Relaxed structures: Fm-3m AgCl(100) on I-4 Cu2ZnSnS4(100)

4 cells of AgCl(100) on 1 of Cu2ZnSnS4(100), with [001] along [010]; the film is strained by −1.9% and −2.1% in the plane and +2.2% along its normal. The learned potential PET-MAD placed the film on the substrate, for up to three pairs of terminations. DFT then relaxed up to 6 Å on each side of the interface, with the rest of the substrate held and the rest of the film rigid, and the same atoms of each slab alone.

The interface (32 Ag, 32 Cl, 18 Cu, 36 S, 9 Sn and 9 Zn atoms), relaxed in r2SCAN+rVV10:
136
Lattice="5.3958 0 0 0 10.7689 0 0 0 60.48" pbc="T T F"
S 1.843 4.797 7.056
S 3.369 6.274 7.16
Sn 2.123 8.341 8.271
Zn 5.387 5.524 8.446
Cu 2.264 3.329 8.646
Cu 0.347 10.395 9.036
S 1.499 1.409 9.579
S 4.068 4.079 9.732
S 4.008 9.297 9.744
S 1.252 6.74 9.955
Cu 2.706 5.37 11.049
Zn 2.773 10.751 11.042
Sn 0.036 2.68 11.134
Cu 5.345 8.118 11.197
S 4.066 6.667 12.401
S 1.294 9.521 12.411
S 4.011 1.289 12.527
S 1.458 4.083 12.51
Cu 0 0 13.807
Cu 2.698 2.692 13.807
Zn 0 5.385 13.807
Sn 2.698 8.077 13.807
S 1.393 1.3 15.077
S 3.968 4.085 15.112
S 1.305 6.684 15.234
S 4.125 9.469 15.199
Zn 2.698 0 16.505
Sn 0 2.692 16.505
Cu 2.698 5.385 16.505
Cu 0 8.077 16.505
S 4.091 6.684 17.775
S 1.27 9.469 17.81
S 4.003 1.3 17.932
S 1.428 4.085 17.897
Cu 0 0 19.202
Cu 2.698 2.692 19.202
Zn 0 5.385 19.202
Sn 2.698 8.077 19.202
S 1.393 1.3 20.473
S 3.968 4.085 20.508
S 1.305 6.684 20.63
S 4.125 9.469 20.595
Zn 2.698 0 21.9
Sn 0 2.692 21.9
Cu 2.698 5.385 21.9
Cu 0 8.077 21.9
S 4.091 6.684 23.171
S 1.27 9.469 23.205
S 4.003 1.3 23.328
S 1.428 4.085 23.293
Cu 0 0 24.598
Cu 2.698 2.692 24.598
Zn 0 5.385 24.598
Sn 2.698 8.077 24.598
S 1.37 1.324 25.847
S 3.995 4.058 25.919
S 1.318 6.671 26.011
S 4.105 9.49 25.98
Cu 5.385 8.062 27.242
Cu 2.724 5.409 27.298
Zn 2.586 10.75 27.287
Sn 0.013 2.669 27.371
S 4.079 6.739 28.522
S 1.231 9.42 28.564
S 1.504 4.091 28.686
S 3.949 1.214 28.753
Cu 3.151 3.064 29.768
Cu 5.032 10.359 29.931
Zn 0.101 5.599 29.961
Sn 3.037 8.464 30.071
S 4.425 4.034 31.229
S 1.475 6.93 31.224
Cl 0.603 0.105 31.922
Ag 3.297 10.396 32.155
Ag 0.782 2.762 32.474
Ag 2.698 5.03 32.549
Cl 2.982 1.862 33.459
Ag 0.758 7.838 33.506
Cl 3.577 8.242 33.642
Cl 0.723 5.05 34.054
Ag 3.397 2.42 36.049
Ag 3.493 7.75 36.3
Cl 0.798 7.924 36.29
Ag 0.779 10.51 36.339
Cl 0.68 2.294 36.403
Cl 3.485 5.078 36.458
Cl 3.467 10.488 36.456
Ag 0.795 5.063 36.579
Ag 0.745 2.385 39.186
Cl 3.443 2.385 39.186
Cl 0.745 5.078 39.186
Ag 3.443 5.078 39.186
Ag 0.745 7.77 39.186
Cl 3.443 7.77 39.186
Cl 0.745 10.462 39.186
Ag 3.443 10.462 39.186
Cl 0.745 2.385 41.998
Ag 3.443 2.385 41.998
Ag 0.745 5.078 41.998
Cl 3.443 5.078 41.998
Cl 0.745 7.77 41.998
Ag 3.443 7.77 41.998
Ag 0.745 10.462 41.998
Cl 3.443 10.462 41.998
Ag 0.745 2.385 44.809
Cl 3.443 2.385 44.809
Cl 0.745 5.078 44.809
Ag 3.443 5.078 44.809
Ag 0.745 7.77 44.809
Cl 3.443 7.77 44.809
Cl 0.745 10.462 44.809
Ag 3.443 10.462 44.809
Cl 0.745 2.385 47.62
Ag 3.443 2.385 47.62
Ag 0.745 5.078 47.62
Cl 3.443 5.078 47.62
Cl 0.745 7.77 47.62
Ag 3.443 7.77 47.62
Ag 0.745 10.462 47.62
Cl 3.443 10.462 47.62
Cl 3.484 2.416 50.381
Cl 0.786 5.108 50.381
Cl 3.484 7.8 50.381
Cl 0.786 10.492 50.381
Ag 0.782 2.412 50.541
Ag 3.48 5.104 50.541
Ag 0.782 7.797 50.541
Ag 3.48 10.489 50.541
Ag 3.472 2.412 53.106
Ag 0.774 5.104 53.106
Ag 3.472 7.796 53.106
Ag 0.774 10.488 53.106
Cl 0.777 2.416 53.371
Cl 3.475 5.109 53.371
Cl 0.777 7.801 53.371
Cl 3.475 10.493 53.371

The strained slab of Fm-3m AgCl(100) alone (32 Ag and 32 Cl atoms), relaxed in r2SCAN+rVV10:
64
Lattice="5.3958 0 0 0 10.7689 0 0 0 33.6" pbc="T T F"
Cl 0.168 5.631 6.848
Cl 0.17 0.246 6.862
Cl 2.873 2.937 6.863
Cl 2.866 8.321 6.861
Ag 2.822 0.29 7.283
Ag 0.128 2.984 7.282
Ag 2.818 5.674 7.28
Ag 0.122 8.368 7.278
Ag 3.468 2.346 9.592
Ag 0.771 5.036 9.573
Ag 3.463 7.73 9.59
Ag 0.768 10.421 9.588
Cl 0.764 2.352 9.864
Cl 3.461 5.045 9.861
Cl 0.758 7.733 9.861
Cl 3.46 10.429 9.864
Ag 0.751 2.361 12.609
Cl 3.449 2.361 12.609
Cl 0.751 5.053 12.609
Ag 3.449 5.053 12.609
Ag 0.751 7.745 12.609
Cl 3.449 7.745 12.609
Cl 0.751 10.437 12.609
Ag 3.449 10.437 12.609
Cl 0.751 2.361 15.42
Ag 3.449 2.361 15.42
Ag 0.751 5.053 15.42
Cl 3.449 5.053 15.42
Cl 0.751 7.745 15.42
Ag 3.449 7.745 15.42
Ag 0.751 10.437 15.42
Cl 3.449 10.437 15.42
Ag 0.751 2.361 18.231
Cl 3.449 2.361 18.231
Cl 0.751 5.053 18.231
Ag 3.449 5.053 18.231
Ag 0.751 7.745 18.231
Cl 3.449 7.745 18.231
Cl 0.751 10.437 18.231
Ag 3.449 10.437 18.231
Cl 0.751 2.361 21.043
Ag 3.449 2.361 21.043
Ag 0.751 5.053 21.043
Cl 3.449 5.053 21.043
Cl 0.751 7.745 21.043
Ag 3.449 7.745 21.043
Ag 0.751 10.437 21.043
Cl 3.449 10.437 21.043
Cl 3.49 2.391 23.803
Cl 0.792 5.083 23.803
Cl 3.49 7.775 23.803
Cl 0.792 10.468 23.803
Ag 0.788 2.388 23.963
Ag 3.486 5.08 23.963
Ag 0.788 7.772 23.963
Ag 3.486 10.464 23.963
Ag 3.478 2.387 26.529
Ag 0.78 5.079 26.529
Ag 3.478 7.771 26.529
Ag 0.78 10.464 26.529
Cl 0.782 2.392 26.793
Cl 3.48 5.084 26.793
Cl 0.782 7.776 26.793
Cl 3.48 10.468 26.793

The interface (32 Ag, 32 Cl, 18 Cu, 36 S, 9 Sn and 9 Zn atoms), relaxed in r2SCAN+rVV10:
136
Lattice="5.3958 0 0 0 10.7689 0 0 0 60.48" pbc="T T F"
S 1.429 9.623 6.935
S 3.938 6.584 7
Sn 2.661 8.156 8.249
Cu 0.255 10.191 8.642
Zn 5.148 5.97 8.699
Cu 2.686 2.675 9.467
S 1.24 1.166 9.793
S 4.138 4.163 9.845
S 1.423 6.748 9.943
S 4.058 9.38 9.924
Cu 2.729 5.372 11.22
Cu 0.019 8.05 11.204
Zn 2.709 10.719 11.218
Sn 0.029 2.676 11.308
S 4.102 6.687 12.52
S 1.262 9.462 12.558
S 3.975 1.28 12.683
S 1.463 4.11 12.654
Cu 0 0 13.946
Cu 2.698 2.692 13.946
Zn 0 5.385 13.946
Sn 2.698 8.077 13.946
S 1.393 1.3 15.217
S 3.968 4.085 15.251
S 4.125 9.469 15.339
S 1.305 6.684 15.373
Zn 2.698 0 16.644
Sn 0 2.692 16.644
Cu 2.698 5.385 16.644
Cu 0 8.077 16.644
S 4.091 6.684 17.914
S 1.27 9.469 17.949
S 1.428 4.085 18.037
S 4.003 1.3 18.071
Cu 0 0 19.342
Cu 2.698 2.692 19.342
Zn 0 5.385 19.342
Sn 2.698 8.077 19.342
S 1.393 1.3 20.612
S 3.968 4.085 20.647
S 4.125 9.469 20.735
S 1.305 6.684 20.769
Zn 2.698 0 22.04
Sn 0 2.692 22.04
Cu 2.698 5.385 22.04
Cu 0 8.077 22.04
S 4.091 6.684 23.31
S 1.27 9.469 23.345
S 1.428 4.085 23.433
S 4.003 1.3 23.467
Cu 0 0 24.738
Cu 2.698 2.692 24.738
Zn 0 5.385 24.738
Sn 2.698 8.077 24.738
S 1.397 1.293 26.008
S 3.956 4.091 26.035
S 4.137 9.476 26.127
S 1.291 6.681 26.163
Zn 2.718 0.015 27.448
Sn 5.37 2.675 27.412
Cu 2.63 5.326 27.432
Cu 5.392 8.078 27.458
S 4.004 6.696 28.647
S 1.368 9.416 28.712
S 4.001 1.328 28.927
S 1.442 3.977 28.857
Zn 0.31 5.731 29.745
Cu 5.18 10.431 29.819
Cu 2.737 2.67 30.17
Sn 2.772 8.106 30.274
S 1.272 6.713 31.476
S 4.092 9.623 31.553
Cl 2.717 3.022 32.336
Ag 2.358 0.236 32.64
Cl 0.134 0.86 33.634
Ag 2.078 5.604 33.73
Ag 5.006 8.519 33.712
Ag 0.206 3.343 33.828
Cl 4.69 5.678 33.843
Cl 2.204 8.466 34.124
Ag 4.974 0.455 36.346
Ag 2.03 3.055 36.398
Cl 2.291 0.513 36.534
Cl 4.744 3.155 36.521
Cl 1.998 5.648 36.452
Cl 4.937 8.562 36.531
Ag 4.67 5.903 36.603
Ag 2.252 8.494 36.704
Ag 2.17 0.453 39.329
Cl 4.868 0.453 39.329
Cl 2.17 3.145 39.329
Ag 4.868 3.145 39.329
Ag 2.17 5.838 39.329
Cl 4.868 5.838 39.329
Cl 2.17 8.53 39.329
Ag 4.868 8.53 39.329
Cl 2.17 0.453 42.141
Ag 4.868 0.453 42.141
Ag 2.17 3.145 42.141
Cl 4.868 3.145 42.141
Cl 2.17 5.838 42.141
Ag 4.868 5.838 42.141
Ag 2.17 8.53 42.141
Cl 4.868 8.53 42.141
Ag 2.17 0.453 44.952
Cl 4.868 0.453 44.952
Cl 2.17 3.145 44.952
Ag 4.868 3.145 44.952
Ag 2.17 5.838 44.952
Cl 4.868 5.838 44.952
Cl 2.17 8.53 44.952
Ag 4.868 8.53 44.952
Cl 2.17 0.453 47.763
Ag 4.868 0.453 47.763
Ag 2.17 3.145 47.763
Cl 4.868 3.145 47.763
Cl 2.17 5.838 47.763
Ag 4.868 5.838 47.763
Ag 2.17 8.53 47.763
Cl 4.868 8.53 47.763
Cl 4.909 0.483 50.524
Cl 2.211 3.176 50.524
Cl 4.909 5.868 50.524
Cl 2.211 8.56 50.524
Ag 2.207 0.48 50.684
Ag 4.905 3.172 50.684
Ag 2.207 5.864 50.684
Ag 4.905 8.557 50.684
Ag 4.897 0.479 53.249
Ag 2.199 3.172 53.249
Ag 4.897 5.864 53.249
Ag 2.199 8.556 53.249
Cl 2.201 0.484 53.514
Cl 4.899 3.176 53.514
Cl 2.201 5.869 53.514
Cl 4.899 8.561 53.514
